Relaxed structures from a DFT study of Sc substituting for Al at the coincidence interface of Al3Sc(111) with N-terminated TiN(111)

They can include metastable forms and reference structures, such as a clean host or a free molecule. Learned potentials proposed many of the starting structures, and made any amorphous part.

A slab (Al53N48Sc19Ti36), relaxed in r2SCAN with the first 36 atoms held:
156
Lattice="8.6688 5.0049 0 -8.6688 5.0049 0 0 0 33.49" pbc="T T F"
Ti -2.889 1.67 12.505
Ti -0.014 1.67 12.505
Ti 2.89 1.67 12.505
Ti -7.231 4.176 12.472
Ti -4.341 4.185 12.505
Ti -1.452 4.176 12.472
Ti 1.438 4.185 12.505
Ti 4.328 4.176 12.472
Ti 7.217 4.185 12.505
Ti -2.904 6.675 12.505
Ti 0.001 6.675 12.505
Ti 2.876 6.675 12.505
N -1.452 2.543 13.804
N 4.328 2.543 13.804
N -8.645 4.993 13.804
N -5.816 4.993 13.804
N -2.866 4.993 13.804
N -0.037 4.993 13.804
N 2.913 4.993 13.804
N 5.742 4.993 13.804
N 1.438 7.548 13.804
N -4.341 2.508 13.945
N 1.438 2.508 13.945
N -1.451 7.513 13.945
Al -5.83 3.368 14.939
Al -2.852 3.368 14.939
Al -0.051 3.368 14.939
Al 2.928 3.368 14.939
Al 5.728 3.368 14.939
Al -7.231 5.793 14.939
Al -1.451 5.793 14.939
Al 4.328 5.793 14.939
Al 0.038 8.373 14.939
Sc -1.452 0.84 15.127
Sc -4.341 5.845 15.127
Sc 1.438 5.845 15.127
N -0.006 0.004 6.503
N -4.341 2.507 6.504
N -1.451 2.507 6.503
N 1.439 2.507 6.504
N 4.328 2.507 6.503
N -5.786 5.009 6.503
N -2.896 5.009 6.503
N -0.006 5.009 6.503
N 2.884 5.009 6.503
N 5.773 5.009 6.503
N -1.451 7.512 6.504
N 1.439 7.512 6.503
Ti -1.451 0.839 7.33
Ti 1.439 0.838 7.332
Ti -5.786 3.341 7.332
Ti -2.896 3.341 7.332
Ti -0.006 3.341 7.332
Ti 2.884 3.341 7.332
Ti 5.773 3.341 7.332
Ti -4.341 5.843 7.331
Ti -1.451 5.843 7.332
Ti 1.439 5.843 7.33
Ti 4.328 5.843 7.332
Ti -0.006 8.346 7.332
N -2.896 1.673 8.868
N -0.007 1.673 8.868
N 2.884 1.673 8.868
N -7.23 4.176 8.867
N -4.341 4.176 8.869
N -1.451 4.176 8.867
N 1.439 4.176 8.869
N 4.328 4.176 8.867
N 7.218 4.176 8.869
N -2.896 6.678 8.868
N -0.006 6.678 8.868
N 2.883 6.678 8.868
Ti -0.008 0.007 10.025
Ti -4.341 2.508 10.033
Ti -1.451 2.506 10.025
Ti 1.438 2.508 10.033
Ti 4.328 2.506 10.025
Ti -5.783 5.011 10.025
Ti -2.897 5.012 10.025
Ti -0.004 5.011 10.025
Ti 2.881 5.012 10.025
Ti 5.775 5.011 10.025
Ti -1.451 7.513 10.033
Ti 1.438 7.511 10.025
N -1.451 0.84 11.29
N 1.438 0.844 11.277
N -5.782 3.34 11.277
N -2.9 3.339 11.277
N -0.003 3.34 11.276
N 2.879 3.34 11.277
N 5.777 3.34 11.277
N -4.341 5.845 11.29
N -1.451 5.849 11.277
N 1.438 5.845 11.29
N 4.328 5.849 11.277
N -0.01 8.345 11.277
Al -2.905 1.68 17.403
Al 0.004 1.682 17.401
Al 2.873 1.682 17.403
Sc -7.23 4.177 17.385
Al -4.34 4.16 17.397
Sc -1.449 4.176 17.382
Al 1.438 4.164 17.401
Sc 4.328 4.176 17.386
Al -2.882 6.687 17.399
Al -0.013 6.686 17.403
Al 2.894 6.686 17.4
Al -1.45 9.169 17.4
Al -0.004 0.01 19.776
Sc -4.343 2.508 19.752
Al -1.451 2.513 19.776
Sc 1.433 2.513 19.754
Al 4.323 2.517 19.772
Al -5.795 5.012 19.773
Al -2.889 5.008 19.758
Al -0.009 5.011 19.776
Al 2.882 5.009 19.775
Al 5.773 5.015 19.769
Sc -1.452 7.517 19.751
Al 1.436 7.513 19.769
Sc -1.459 0.842 22.141
Al -2.884 3.343 22.134
Al 5.764 3.345 22.127
Al -5.792 3.353 22.127
Sc -4.313 5.832 22.099
Al -1.442 5.839 22.137
Al 4.325 5.846 22.126
Sc 1.437 5.855 22.142
Al -0.005 8.355 22.123
Al 1.441 0.849 22.162
Al -0.008 3.346 22.153
Al 2.88 3.339 22.159
Al -2.868 1.683 24.538
Al -4.348 4.162 24.494
Sc -1.471 4.191 24.507
Sc 4.359 4.239 24.475
Al 7.213 4.219 24.531
Al -2.884 6.7 24.496
Al 0.005 6.654 24.541
Al 2.845 6.665 24.538
Sc 1.401 9.129 24.475
Al -0.043 1.672 24.592
Al 1.426 4.215 24.59
Sc -5.756 6.665 24.686
Sc -1.461 7.548 26.817
Sc 4.301 7.517 26.819
Al -0.035 0.053 27
Al -1.515 2.477 27.013
Sc 1.359 2.563 27.026
Al 2.834 5.023 26.993
Al 5.786 5.04 26.991
Al -2.997 5.076 26.981
Al -0.002 5.095 27.012
Al 1.426 7.499 26.995
Al 4.356 2.564 27.081
Al -5.815 4.97 27.086
